Relaxed point defects in BaGeO3 (P212121)

Each is one defect in a periodic cell, named by the atoms that it adds and removes. Nearby atoms may have rearranged, and its site needn't be the most stable one. Unless it was free, the lattice is the bulk crystal's, which may come from another functional.

One O vacancy (Ba16Ge16O47, charge +2), loosely relaxed in r2SCAN:
79
Lattice="9.2501 -5.7348 0 -9.2501 -5.7348 0 0 0 -12.875" pbc="T T T"
O -5.918 -4.396 -12.251
O -1.293 -10.343 -12.227
O 3.326 -4.621 -12.193
O -1.316 -4.51 -12.123
Ge 1.547 -10.358 -11.965
Ge 1.527 -4.689 -11.874
Ge 6.155 -4.672 -11.922
O 5.836 -6.382 -11.821
O -7.962 -6.339 -11.809
Ge -3.123 -4.61 -11.848
O 1.213 -6.388 -11.672
O -3.433 -6.318 -11.709
Ba -1.006 -1.787 -11.226
Ba -5.674 -7.598 -11.12
Ba -1.075 -7.562 -11.055
Ba 3.612 -7.542 -11.058
O 1.186 -9.237 -10.686
O -3.426 -9.274 -10.645
O 1.224 -3.542 -10.594
O -3.43 -3.493 -10.549
O 7.945 -6.316 -8.895
O -5.575 -6.403 -8.752
O 3.415 -6.362 -8.652
O -1.288 -6.169 -8.602
Ba 0.95 -10.277 -8.352
Ba 1.079 -4.752 -8.294
Ba -3.674 -4.667 -8.222
Ba 5.534 -4.516 -8.249
O -1.27 -9.087 -7.736
O 3.331 -9.216 -7.517
Ge 3.062 -7.505 -7.386
Ge -6.02 -7.374 -7.386
Ge -1.583 -7.41 -7.412
O 3.249 -3.387 -7.429
Ge -1.55 -1.354 -7.393
O 1.489 -1.152 -7.209
O 5.987 -7.413 -7.084
O 1.268 -7.334 -7.118
O -3.374 -7.417 -7.031
O -0.614 -2.841 -6.856
O 8.446 -6.158 -5.984
Ge 0.496 -1.696 -5.866
O -1.045 -6.957 -5.734
O 3.61 -6.994 -5.73
O -5.63 -6.871 -5.686
Ge 0.756 -6.948 -5.416
Ge -3.846 -6.821 -5.373
Ge 5.387 -6.821 -5.446
O 5.649 -5.11 -5.377
O -3.514 -5.113 -5.3
O 1.087 -5.289 -5.022
Ba -1.446 -9.58 -4.555
Ba 3.329 -3.921 -4.559
Ba -5.747 -3.825 -4.453
Ba -1.331 -4.134 -4.392
O 1.058 -8.252 -4.295
O 0.958 -2.277 -4.333
O -3.41 -2.221 -4.218
O -3.53 -7.957 -4.099
O -5.649 -5.313 -2.252
O 3.531 -5.211 -2.265
O 8.137 -5.149 -2.309
O -1.14 -5.29 -2.133
Ba 1.274 -6.873 -1.837
Ba 5.924 -6.835 -1.774
Ba 1.268 -1.132 -1.827
O 3.559 -8.192 -1.651
Ba -3.38 -6.919 -1.645
O -1.068 -2.389 -1.239
O 3.467 -2.385 -1.163
O -1.074 -8.071 -1.113
Ge -5.37 -4.063 -1.067
Ge -0.781 -9.779 -1.002
Ge 3.821 -4.077 -0.98
Ge -0.798 -4.083 -0.93
O 1.024 -9.886 -0.759
O 1.002 -4.172 -0.653
O 5.628 -4.096 -0.688
O -3.595 -4.048 -0.64

One O vacancy (Ba16Ge16O47, charge +1, atomic moments summing to 0.7 μB), loosely relaxed in r2SCAN:
79
Lattice="9.2501 -5.7348 0 -9.2501 -5.7348 0 0 0 -12.875" pbc="T T T"
O -5.916 -4.508 -12.268
O -1.301 -10.24 -12.238
O 3.313 -4.577 -12.207
O -1.339 -4.457 -12.098
Ge 1.538 -10.287 -11.975
O 5.827 -6.289 -11.87
Ge -3.153 -4.562 -11.871
Ge 6.152 -4.579 -11.918
O -3.425 -6.278 -11.759
Ge 1.53 -4.554 -11.826
O -8.036 -6.21 -11.578
Ba -1.066 -1.722 -11.176
Ba -5.68 -7.487 -11.104
Ba -1.066 -7.471 -11.103
Ba 3.59 -7.474 -11.116
O 1.208 -6.117 -11.141
O 1.219 -9.049 -10.797
O 1.246 -3.254 -10.702
O -3.423 -9.217 -10.609
O -3.507 -3.461 -10.575
O 7.826 -6.159 -8.864
O -5.623 -6.4 -8.69
O 3.502 -6.372 -8.643
O -1.292 -6.221 -8.645
Ba 0.927 -10.389 -8.547
Ba 1.098 -4.813 -8.527
Ba -3.67 -4.665 -8.248
Ba 5.612 -4.562 -8.206
O -1.123 -9.114 -7.655
Ge -1.603 -1.748 -7.689
O 3.246 -9.243 -7.576
Ge 3.107 -7.515 -7.391
Ge -1.504 -7.437 -7.418
O 3.151 -3.377 -7.443
Ge -6.106 -7.369 -7.329
O 5.893 -7.615 -7.099
O -3.294 -7.534 -7.055
O 1.328 -7.184 -7.093
O 1.497 -0.956 -6.991
O -0.283 -3.163 -6.808
O -1.07 -0.802 -6.082
Ge 0.414 -1.795 -5.864
O 3.627 -7.104 -5.7
O -0.987 -6.929 -5.746
O -5.547 -6.971 -5.643
Ge 5.441 -6.942 -5.473
Ge 0.799 -7.054 -5.376
Ge -3.757 -6.919 -5.414
O -3.456 -5.199 -5.395
O 5.613 -5.211 -5.385
Ba -1.417 -9.757 -4.724
Ba -5.749 -4.007 -4.686
Ba 3.306 -3.997 -4.633
O 1.133 -5.566 -4.531
O 1.056 -8.487 -4.402
Ba -1.312 -4.192 -4.44
O 0.943 -2.237 -4.281
O -3.439 -2.303 -4.168
O -3.409 -8.012 -4.107
O -5.66 -5.127 -2.312
O 3.574 -5.138 -2.266
O 8.087 -5.085 -2.317
O -1.215 -5.228 -2.113
Ba 1.288 -6.798 -2.012
Ba 1.246 -1.06 -1.892
Ba 5.917 -6.803 -1.787
Ba -3.384 -6.875 -1.686
O 3.5 -8.011 -1.237
O -1.011 -2.337 -1.171
O 3.407 -2.316 -1.155
O -1.022 -7.99 -1.118
Ge -0.786 -9.71 -1.026
Ge -5.391 -3.966 -1.04
Ge 3.816 -4 -0.979
Ge -0.814 -4.049 -0.906
O 1.013 -9.927 -0.793
O -3.603 -3.991 -0.663
O 5.616 -3.952 -0.665
O 0.973 -4.313 -0.648

One Ba vacancy (Ba15Ge16O48, charge -2), loosely relaxed in r2SCAN:
79
Lattice="9.2501 -5.7348 0 -9.2501 -5.7348 0 0 0 -12.875" pbc="T T T"
O -5.894 -4.611 -12.284
O -1.33 -10.293 -12.242
O -1.266 -4.386 -12.206
O 3.309 -4.412 -12.206
Ge 1.541 -10.377 -11.993
O -8.018 -6.352 -11.907
Ge -3.049 -4.616 -11.907
Ge 1.517 -4.572 -11.872
Ge 6.114 -4.617 -11.924
O -3.305 -6.336 -11.817
O 5.793 -6.327 -11.827
O 1.23 -6.279 -11.714
Ba -5.648 -7.465 -11.149
Ba -0.991 -1.715 -11.123
Ba -0.962 -7.662 -10.972
Ba 3.555 -7.624 -11.045
O 1.253 -9.126 -10.853
O -3.426 -9.25 -10.614
O -3.445 -3.545 -10.601
O 1.199 -3.46 -10.574
O -5.588 -6.521 -8.768
O 7.761 -6.494 -8.825
O -1.177 -6.378 -8.675
O 3.4 -6.414 -8.708
Ba -3.608 -4.685 -8.198
Ba 1.037 -4.669 -8.187
Ba 5.649 -4.712 -8.234
O -1.359 -9.226 -7.516
O -1.2 -3.465 -7.454
O 3.38 -3.47 -7.459
O 3.503 -9.192 -7.435
Ge -6.123 -7.467 -7.428
Ge -1.529 -7.512 -7.395
Ge 3.066 -7.525 -7.402
Ge -1.559 -1.754 -7.421
O -3.318 -7.287 -7.082
O 1.289 -7.318 -7.089
O 1.342 -1.581 -7.119
O 5.906 -7.432 -7.024
O -5.634 -6.903 -5.756
O 3.569 -6.879 -5.752
O -0.978 -1.096 -5.828
O -1.01 -6.96 -5.733
Ge 0.811 -1.152 -5.456
Ge 5.357 -6.859 -5.408
Ge -3.836 -6.842 -5.415
Ge 0.783 -6.849 -5.421
O 5.708 -5.164 -5.227
O -3.534 -5.147 -5.171
O 1.063 -5.146 -5.217
Ba -1.216 -9.734 -4.783
O -8.135 -5.355 -4.692
Ba -5.944 -3.952 -4.731
Ba 3.34 -3.928 -4.651
Ba -1.291 -3.898 -4.617
O 1.046 -2.424 -4.273
O -3.526 -8.012 -4.165
O 1.11 -7.991 -4.147
O -3.57 -2.245 -4.117
O -5.636 -5.09 -2.325
O 8.029 -5.049 -2.304
O -1.077 -5.133 -2.246
O 3.504 -5.134 -2.248
Ba 1.285 -0.946 -2.028
Ba -3.311 -6.791 -1.824
Ba 1.277 -6.801 -1.767
Ba 5.892 -6.741 -1.804
O -1.057 -2.252 -1.307
O 3.511 -2.249 -1.29
O -1.071 -7.987 -1.066
O 3.538 -8.017 -1.111
Ge -0.805 -9.707 -1.011
Ge -5.353 -3.983 -1.021
Ge -0.757 -3.94 -1.02
Ge 3.799 -3.941 -1.017
O 1 -9.864 -0.798
O 1.029 -4.057 -0.673
O -3.561 -4.045 -0.685
O 5.599 -4.003 -0.68

One Ba vacancy (Ba15Ge16O48, charge -1, atomic moments summing to 0.8 μB), loosely relaxed in r2SCAN:
79
Lattice="9.2501 -5.7348 0 -9.2501 -5.7348 0 0 0 -12.875" pbc="T T T"
O -5.898 -4.599 -12.268
O -1.327 -10.292 -12.228
O -1.267 -4.392 -12.204
O 3.314 -4.425 -12.206
Ge 1.542 -10.379 -11.976
O -8.013 -6.351 -11.87
Ge -3.051 -4.608 -11.905
Ge 1.522 -4.577 -11.875
Ge 6.117 -4.613 -11.917
O -3.316 -6.326 -11.802
O 5.798 -6.322 -11.805
O 1.232 -6.283 -11.703
Ba -5.644 -7.476 -11.16
Ba 3.568 -7.608 -11.076
Ba -0.995 -1.719 -11.116
Ba -0.98 -7.634 -11.023
O 1.244 -9.127 -10.826
O -3.428 -9.24 -10.61
O -3.437 -3.529 -10.599
O 1.208 -3.459 -10.579
O 7.758 -6.458 -8.809
O -5.565 -6.49 -8.732
O -1.181 -6.365 -8.684
O 3.385 -6.414 -8.712
Ba 5.61 -4.741 -8.263
Ba -3.559 -4.666 -8.217
Ba 1.04 -4.665 -8.208
O -1.369 -9.21 -7.536
O 3.498 -9.2 -7.457
O -1.182 -3.45 -7.474
O 3.374 -3.449 -7.489
Ge -6.137 -7.452 -7.406
Ge -1.516 -7.478 -7.393
Ge 3.047 -7.521 -7.41
Ge -1.561 -1.746 -7.42
O -3.312 -7.353 -7.083
O 1.27 -7.355 -7.096
O 1.335 -1.548 -7.127
O 5.895 -7.467 -7.041
O 3.563 -6.913 -5.762
O -0.991 -1.089 -5.827
O -1.007 -6.975 -5.731
O -5.626 -6.907 -5.746
Ge 0.797 -1.138 -5.457
Ge 0.79 -6.857 -5.419
Ge 5.357 -6.863 -5.427
Ge -3.829 -6.85 -5.416
O 5.696 -5.161 -5.292
O 1.067 -5.153 -5.246
O -3.517 -5.15 -5.233
Ba -1.235 -9.74 -4.724
O -8.14 -5.34 -4.702
Ba -5.934 -3.957 -4.688
Ba -1.287 -3.889 -4.605
Ba 3.34 -3.929 -4.639
O 1.049 -2.418 -4.289
O -3.512 -8.011 -4.165
O 1.11 -7.998 -4.148
O -3.569 -2.237 -4.128
O -5.64 -5.098 -2.312
O 3.513 -5.135 -2.254
O 8.037 -5.058 -2.292
O -1.077 -5.135 -2.247
Ba 1.285 -0.96 -2.018
Ba -3.312 -6.794 -1.808
Ba 1.278 -6.801 -1.765
Ba 5.893 -6.76 -1.791
O -1.052 -2.256 -1.3
O 3.513 -2.256 -1.275
O -1.07 -7.991 -1.063
O 3.533 -8.018 -1.112
Ge -0.807 -9.711 -0.998
Ge -5.359 -3.983 -1.013
Ge 3.807 -3.95 -1.015
Ge -0.756 -3.945 -1.017
O 0.999 -9.868 -0.773
O 1.031 -4.065 -0.674
O -3.566 -4.041 -0.681
O 5.606 -4.01 -0.677

One Ge vacancy (Ba16Ge15O48, charge -4), relaxed in r2SCAN:
79
Lattice="9.2501 -5.7348 0 -9.2501 -5.7348 0 0 0 -12.875" pbc="T T T"
O -1.245 -10.263 -12.213
O -1.327 -4.588 -12.174
O 3.315 -4.638 -12.202
O -5.919 -4.521 -12.143
Ge -3.136 -4.675 -11.86
Ge 1.508 -4.679 -11.91
Ge 6.23 -4.675 -11.883
Ge 1.537 -10.378 -11.809
O -3.435 -6.379 -11.698
O 1.201 -6.378 -11.736
O 5.915 -6.376 -11.693
O -8.02 -6.34 -11.583
Ba -1.031 -7.565 -10.996
Ba 3.589 -7.518 -10.989
Ba -5.659 -7.688 -10.886
Ba -1.022 -1.942 -10.84
O 1.197 -3.508 -10.677
O -3.366 -9.273 -10.618
O 1.217 -9.183 -10.597
O -3.464 -3.509 -10.619
O -1.251 -6.272 -8.733
O -5.824 -6.132 -8.738
O 3.488 -6.371 -8.628
O 7.986 -6.169 -8.595
O 3.452 -3.245 -8.27
Ba 1.042 -10.292 -8.178
Ba -3.647 -4.601 -8.151
O -1.238 -3.284 -8.197
Ba 1.045 -4.738 -8.134
Ba 5.69 -4.587 -8.137
O -1.216 -9.12 -7.583
Ge -6.041 -7.408 -7.553
O 3.372 -9.136 -7.456
Ge -1.524 -1.738 -7.462
O 1.094 -7.468 -7.446
Ge 2.851 -7.453 -7.378
Ge -1.436 -7.392 -7.4
O -3.344 -7.429 -7.305
O 1.412 -1.659 -7.198
O 5.959 -7.523 -7.044
O -5.481 -7.164 -5.873
O -0.892 -1.577 -5.783
O 3.514 -6.896 -5.749
O -1.479 -6.823 -5.7
O 1.09 -4.448 -5.686
Ge -3.587 -6.879 -5.562
Ge 5.315 -6.867 -5.472
O -8.232 -5.196 -5.53
Ge 0.878 -1.205 -5.528
O 5.737 -5.172 -5.392
O -3.654 -5.123 -5.413
Ba -1.161 -4.21 -4.757
Ba 3.262 -3.924 -4.692
Ba -1.022 -9.402 -4.622
Ba -6.095 -3.886 -4.59
O -3.506 -7.917 -4.137
O 5.614 -7.925 -4.122
O 1.322 -1.983 -4.039
O 1.076 -8.628 -3.501
O 3.523 -5.084 -2.281
O -5.716 -5.143 -2.186
O -1.145 -5.094 -2.246
O 8.126 -5.115 -2.228
Ba 1.293 -6.873 -1.932
Ba -3.38 -6.806 -1.809
Ba 5.948 -6.792 -1.822
Ba 1.283 -1.032 -1.694
Ge -0.717 -9.688 -1.004
O -1.106 -7.991 -1.031
O 3.591 -7.988 -1.036
O -1.1 -2.283 -1.027
O 3.544 -2.305 -1.006
Ge -5.426 -3.975 -0.934
Ge -0.811 -3.997 -0.942
Ge 3.848 -4.019 -0.949
O 5.641 -4.156 -0.652
O 0.992 -4.093 -0.675
O 1.054 -9.87 -0.611
O -3.619 -4.13 -0.647

One Ge vacancy (Ba16Ge15O48, charge -3, atomic moments summing to 0.8 μB), loosely relaxed in r2SCAN:
79
Lattice="9.2501 -5.7348 0 -9.2501 -5.7348 0 0 0 -12.875" pbc="T T T"
O -1.254 -10.28 -12.208
O -1.334 -4.577 -12.181
O 3.308 -4.627 -12.202
O -5.924 -4.53 -12.151
Ge -3.143 -4.673 -11.867
Ge 1.502 -4.687 -11.922
Ge 6.218 -4.676 -11.879
Ge 1.532 -10.406 -11.825
O -8.015 -6.377 -11.652
O -3.437 -6.379 -11.705
O 1.2 -6.383 -11.717
O 5.899 -6.377 -11.7
Ba -1.041 -7.574 -11.009
Ba 3.587 -7.533 -10.995
Ba -5.663 -7.677 -10.901
Ba -1.027 -1.924 -10.885
O 1.188 -3.533 -10.669
O -3.369 -9.271 -10.614
O 1.205 -9.234 -10.586
O -3.472 -3.513 -10.62
O -1.222 -6.263 -8.741
O -5.854 -6.142 -8.722
O 3.469 -6.341 -8.645
O 8.012 -6.166 -8.611
Ba 1.046 -4.702 -8.22
Ba -3.672 -4.593 -8.165
O -1.235 -3.298 -8.197
O 3.463 -3.272 -8.23
Ba 1.046 -10.284 -8.14
Ba 5.728 -4.573 -8.146
O -1.183 -9.08 -7.518
Ge -6.038 -7.424 -7.539
Ge -1.523 -1.739 -7.49
O 3.341 -9.089 -7.436
Ge 2.855 -7.395 -7.363
Ge -1.413 -7.347 -7.38
O 1.097 -7.322 -7.356
O -3.33 -7.398 -7.305
O 1.409 -1.739 -7.18
O 5.959 -7.507 -7.07
O -5.478 -7.161 -5.862
O -0.907 -1.595 -5.801
O 3.552 -6.813 -5.749
O -1.491 -6.731 -5.693
Ge -3.581 -6.859 -5.565
Ge 5.354 -6.859 -5.483
O 1.092 -4.533 -5.527
Ge 0.864 -1.265 -5.526
O -8.205 -5.272 -5.43
O 5.805 -5.174 -5.364
O -3.692 -5.107 -5.385
Ba -1.391 -4.109 -4.672
Ba -0.998 -9.367 -4.61
Ba 3.508 -3.888 -4.633
Ba -6.094 -3.841 -4.587
O -3.515 -7.923 -4.153
O 5.662 -7.942 -4.149
O 1.268 -2.243 -4.138
O 1.095 -8.57 -3.561
O -1.181 -5.093 -2.255
O 3.554 -5.088 -2.289
O -5.728 -5.153 -2.199
O 8.132 -5.125 -2.237
Ba 1.284 -6.862 -1.917
Ba -3.382 -6.819 -1.783
Ba 5.939 -6.795 -1.806
Ba 1.275 -1.051 -1.78
O 3.584 -8.003 -1.056
O -1.095 -2.289 -1.071
O 3.531 -2.314 -1.054
Ge -0.729 -9.709 -0.996
O -1.109 -8.011 -1.044
Ge -0.817 -4.003 -0.951
Ge -5.435 -3.989 -0.943
Ge 3.846 -4.023 -0.949
O -3.627 -4.135 -0.656
O 0.984 -4.104 -0.684
O 1.047 -9.88 -0.621
O 5.638 -4.146 -0.647

One interstitial O atom (Ba16Ge16O49, charge -2), loosely relaxed in r2SCAN:
81
Lattice="9.2501 -5.7348 0 -9.2501 -5.7348 0 0 0 -12.875" pbc="T T T"
O 1.158 -8.102 -12.504
O -1.285 -9.985 -12.442
O -5.998 -4.313 -12.379
O 3.272 -4.845 -12.178
Ge 1.395 -9.887 -12.107
O -8.154 -5.943 -11.956
Ge 6.218 -4.541 -11.971
O -1.368 -4.39 -12.035
O -3.41 -6.27 -11.87
Ge -3.177 -4.539 -11.865
O 5.966 -6.266 -11.825
Ge 1.554 -4.533 -11.655
Ba -5.863 -7.036 -11.203
Ba -0.904 -1.605 -11.169
Ba -0.898 -7.528 -10.98
Ba 3.432 -7.513 -11.024
O 1.38 -3.063 -10.729
O -3.309 -9.221 -10.622
O 1.152 -5.878 -10.641
O -3.632 -3.537 -10.525
O 1.372 -9.443 -10.345
O 8.063 -6.368 -8.711
O 3.555 -6.411 -8.638
O -5.811 -6.346 -8.646
O -1.321 -6.317 -8.643
Ba 1.021 -4.66 -8.277
Ba 5.655 -4.677 -8.283
Ba 1.046 -10.391 -8.1
Ba -3.617 -4.636 -8.144
O -1.254 -9.165 -7.566
O -1.217 -3.47 -7.548
O 3.379 -3.478 -7.546
O 3.397 -9.202 -7.361
Ge -6.163 -7.504 -7.403
Ge -1.615 -7.474 -7.389
Ge -1.5 -1.759 -7.424
Ge 3.137 -7.483 -7.344
O 1.324 -7.306 -7.169
O 5.948 -7.396 -7.12
O 1.289 -1.622 -7.102
O -3.4 -7.41 -7.046
O -1.044 -6.925 -5.755
O -1.003 -1.21 -5.769
O -5.703 -6.979 -5.723
O 3.655 -6.888 -5.706
Ge 0.761 -6.848 -5.508
Ge 5.474 -6.824 -5.463
Ge -3.919 -6.854 -5.39
O 5.748 -5.11 -5.363
Ge 0.788 -1.153 -5.412
O -3.562 -5.159 -5.255
O 1.058 -5.153 -5.276
O -8.146 -5.215 -5.079
Ba 3.349 -4.003 -4.658
Ba -1.29 -9.618 -4.572
Ba -1.282 -3.958 -4.561
Ba -5.895 -3.865 -4.488
O 1.122 -8.048 -4.321
O 1.079 -2.377 -4.211
O -3.415 -2.227 -4.206
O -3.619 -8.013 -4.135
O 7.97 -5.417 -2.368
O -5.5 -5.409 -2.257
O 3.458 -5.133 -2.262
O -1.209 -5.193 -2.134
O -1.135 -8.305 -2.015
O 3.555 -8.275 -1.947
Ba 1.25 -6.943 -1.899
Ba 1.286 -1.088 -1.868
Ba 5.894 -6.903 -1.756
Ba -3.355 -6.99 -1.697
Ge -0.755 -9.854 -1.313
O 1.011 -10.071 -1.18
Ge -5.372 -4.057 -1.159
O -0.966 -2.373 -1.13
Ge -0.801 -4.082 -0.859
Ge 3.728 -4.093 -0.897
O 3.344 -2.396 -0.904
O 5.536 -4.05 -0.699
O -3.616 -3.878 -0.631
O 0.941 -4.461 -0.48

One interstitial O atom (Ba16Ge16O49, charge -1, atomic moments summing to 0.9 μB), loosely relaxed in r2SCAN:
81
Lattice="9.2501 -5.7348 0 -9.2501 -5.7348 0 0 0 -12.875" pbc="T T T"
O -1.296 -10.014 -12.383
O 1.202 -8.172 -12.378
O -5.986 -4.341 -12.341
O 3.283 -4.812 -12.188
Ge 1.429 -10.007 -12.101
O -1.361 -4.453 -12.061
Ge 6.19 -4.545 -11.955
O -3.43 -6.272 -11.862
Ge -3.172 -4.546 -11.869
O 5.947 -6.268 -11.793
O -8.116 -5.991 -11.761
Ge 1.548 -4.56 -11.676
Ba -5.784 -7.226 -11.161
Ba -0.944 -1.675 -11.118
Ba 3.559 -7.456 -11.019
Ba -1.022 -7.447 -10.99
O 1.162 -5.935 -10.7
O 1.346 -3.113 -10.727
O -3.383 -9.192 -10.64
O -3.576 -3.507 -10.54
O 1.274 -9.23 -10.44
O -5.82 -6.333 -8.669
O -1.325 -6.32 -8.655
O 8.055 -6.344 -8.703
O 3.563 -6.401 -8.646
Ba 1.027 -4.683 -8.306
Ba 5.667 -4.661 -8.261
Ba 1.041 -10.397 -8.144
Ba -3.614 -4.632 -8.147
O -1.231 -9.163 -7.57
O -1.209 -3.462 -7.593
O 3.377 -3.466 -7.585
O 3.38 -9.203 -7.415
Ge -6.169 -7.495 -7.424
Ge -1.599 -7.474 -7.391
Ge 3.138 -7.481 -7.359
Ge -1.501 -1.755 -7.431
O 1.327 -7.308 -7.163
O -3.386 -7.419 -7.056
O 5.948 -7.406 -7.117
O 1.284 -1.613 -7.124
O -1.034 -6.918 -5.76
O -1.006 -1.228 -5.768
O -5.7 -6.971 -5.747
O 3.655 -6.904 -5.716
Ge 0.769 -6.833 -5.507
Ge 5.472 -6.832 -5.463
Ge -3.917 -6.852 -5.41
O 5.751 -5.118 -5.356
Ge 0.788 -1.126 -5.44
O -3.566 -5.156 -5.266
O 1.065 -5.138 -5.275
O -8.161 -5.165 -5.202
Ba 3.352 -3.987 -4.675
Ba -1.295 -9.605 -4.572
Ba -1.281 -3.948 -4.597
Ba -5.898 -3.861 -4.509
O 1.122 -8.009 -4.288
O 1.1 -2.311 -4.206
O -3.435 -2.234 -4.197
O -3.611 -8.003 -4.148
O 7.997 -5.404 -2.356
O -5.547 -5.381 -2.253
O 3.458 -5.153 -2.276
O -1.196 -5.18 -2.168
O -1.108 -8.277 -1.895
O 3.521 -8.247 -1.851
Ba 1.255 -6.912 -1.91
Ba 5.903 -6.908 -1.769
Ba 1.285 -1.118 -1.85
Ba -3.364 -6.953 -1.735
Ge -0.797 -9.863 -1.255
O 0.983 -10.085 -1.072
Ge -5.377 -4.055 -1.135
O -0.966 -2.371 -1.09
O 3.371 -2.4 -0.955
Ge -0.795 -4.088 -0.875
Ge 3.744 -4.098 -0.927
O 5.555 -4.073 -0.709
O -3.619 -3.896 -0.635
O 0.949 -4.472 -0.507

One interstitial Ba atom (Ba17Ge16O48, charge +2), loosely relaxed in r2SCAN:
81
Lattice="9.2501 -5.7348 0 -9.2501 -5.7348 0 0 0 -12.875" pbc="T T T"
O 3.289 -4.642 -12.277
O -6.086 -4.191 -12.322
O -1.216 -10.194 -12.239
O -1.294 -4.552 -12.207
Ge 1.355 -10.256 -12.033
Ge 1.466 -4.659 -11.959
Ge 6.248 -4.635 -11.911
Ge -3.068 -4.539 -11.876
O 1.149 -6.361 -11.794
O -7.912 -6.257 -11.845
O 5.982 -6.345 -11.783
O -3.6 -6.167 -11.544
Ba 3.627 -7.237 -11.388
Ba -5.643 -7.858 -11.166
Ba -1.124 -7.5 -11.097
Ba -0.921 -1.784 -11.096
O -3.388 -9.287 -10.607
O 1.159 -9.333 -10.551
O 1.234 -3.547 -10.643
O -3.377 -3.447 -10.536
Ba -5.634 -4.571 -9.881
O -5.818 -6.701 -8.778
O 3.436 -6.579 -8.8
O -1.181 -6.396 -8.669
O 8.094 -6.369 -8.712
Ba 1.116 -4.816 -8.261
Ba 5.612 -4.8 -8.244
Ba 0.765 -10.395 -8.001
Ba -3.118 -4.596 -7.829
O -1.383 -9.244 -7.555
O -5.773 -3.588 -7.527
O 3.375 -3.601 -7.457
O -0.954 -3.417 -7.481
Ge -6.165 -7.624 -7.358
Ge 3.125 -7.606 -7.43
Ge -1.583 -7.527 -7.404
Ge -1.378 -1.727 -7.38
O 1.331 -7.544 -7.109
O 6.057 -7.516 -7.115
O -3.355 -7.313 -7.096
O 1.314 -1.606 -7.072
O -5.649 -6.959 -5.755
O -1.004 -7.006 -5.776
O 3.685 -7.023 -5.823
O -0.948 -1.115 -5.739
Ge 0.793 -6.913 -5.475
Ge 5.482 -6.908 -5.492
Ge -3.862 -6.866 -5.409
O 1.115 -5.21 -5.363
O 5.734 -5.192 -5.385
Ge 0.855 -1.097 -5.386
O -3.5 -5.175 -5.184
O -8.117 -5.124 -5.215
Ba 3.369 -3.998 -4.66
Ba -1.321 -9.67 -4.639
Ba -5.882 -3.886 -4.572
Ba -1.177 -3.896 -4.581
O -3.549 -8.031 -4.161
O 1.105 -8.014 -4.175
O -3.439 -2.281 -4.201
O 1.131 -2.277 -4.144
O -1.146 -5.095 -2.267
O 3.564 -5.141 -2.307
O 8.084 -5.081 -2.302
O -5.7 -5.133 -2.247
Ba 1.239 -6.779 -1.877
Ba 5.964 -6.769 -1.89
Ba -3.402 -6.723 -1.87
Ba 1.311 -1.028 -1.816
O 3.581 -7.942 -1.403
O -1.189 -7.931 -1.156
Ge -0.871 -9.633 -1.074
Ge -5.397 -3.888 -1.078
O -1.068 -2.252 -1.109
O 3.542 -2.317 -1.115
Ge -0.805 -3.964 -1.001
Ge 3.873 -4.022 -1.029
O 0.935 -9.684 -0.803
O 0.994 -4.079 -0.72
O 5.665 -4.085 -0.662
O -3.621 -3.999 -0.634

One interstitial Ge atom (Ba16Ge17O48, charge +4), loosely relaxed in r2SCAN:
81
Lattice="9.2501 -5.7348 0 -9.2501 -5.7348 0 0 0 -12.875" pbc="T T T"
O 3.188 -4.698 -12.267
O -5.789 -4.593 -12.318
O -1.228 -10.257 -12.106
Ge -7.527 -4.766 -11.938
Ge -3.433 -4.72 -11.881
Ge 1.381 -4.688 -11.893
Ge 6.222 -4.691 -11.874
O -1.64 -4.39 -11.941
O -7.934 -6.415 -11.779
O -3.586 -6.431 -11.823
O 5.924 -6.399 -11.71
O 1.074 -6.384 -11.628
Ba 3.551 -7.262 -11.4
Ba -1.258 -7.453 -11.134
Ba -0.928 -1.761 -11.08
Ba -5.67 -7.913 -11.045
O -3.401 -9.303 -10.604
O 1.155 -3.516 -10.638
O 1.985 -9.65 -10.307
O -4.142 -3.941 -10.329
Ge -5.707 -4.384 -9.542
O -5.732 -6.048 -8.936
O 3.414 -6.379 -8.809
O -1.14 -6.37 -8.693
O 8.027 -6.257 -8.739
Ba 1.135 -4.695 -8.301
Ba 5.614 -4.712 -8.244
O 3.451 -3.079 -8.243
Ba 0.654 -10.301 -7.965
O 3.526 -9.231 -7.995
Ba -3.023 -4.554 -7.824
Ge -6.111 -7.27 -7.566
Ge 3.108 -7.503 -7.547
O -0.895 -3.304 -7.537
O -1.435 -9.18 -7.436
Ge -1.568 -7.454 -7.395
Ge -1.387 -1.639 -7.416
O 1.383 -1.39 -7.23
O 1.358 -7.617 -7.136
O 6.064 -7.494 -7.135
O -3.348 -7.194 -7.148
O 3.717 -7.228 -5.906
O -5.625 -6.835 -5.907
O -0.973 -6.883 -5.79
O -0.901 -1.016 -5.801
Ge 0.832 -6.879 -5.512
Ge 5.487 -6.911 -5.508
Ge -3.843 -6.78 -5.451
O 1.24 -5.19 -5.473
Ge 0.901 -1.014 -5.481
O 5.647 -5.185 -5.393
O -8.09 -5.039 -5.296
O -3.508 -5.089 -5.215
Ba 3.383 -3.91 -4.595
Ba -1.321 -9.65 -4.52
Ba -5.903 -3.858 -4.525
Ba -1.162 -3.899 -4.494
O 1.187 -2.226 -4.277
O -3.59 -7.991 -4.241
O 1.094 -7.952 -4.179
O -3.396 -2.243 -4.194
O -5.744 -5.161 -2.283
O 3.493 -5.137 -2.309
O -0.919 -10.852 -2.152
O -1.374 -5.087 -2.117
Ba 5.944 -6.761 -1.856
Ba -3.437 -6.872 -1.821
Ba 1.169 -6.741 -1.83
Ba 1.246 -1.194 -1.806
O 3.487 -7.986 -1.296
O -1.136 -8.021 -1.111
Ge -5.418 -3.934 -1.112
O 3.484 -2.375 -1.08
Ge 3.828 -4.071 -0.985
O -1.154 -2.255 -1.027
Ge -0.721 -9.688 -0.885
Ge -1.067 -3.979 -0.813
O 0.743 -4.186 -0.608
O 5.622 -4.179 -0.636
O -3.658 -3.917 -0.597
O 1.066 -9.567 -0.406
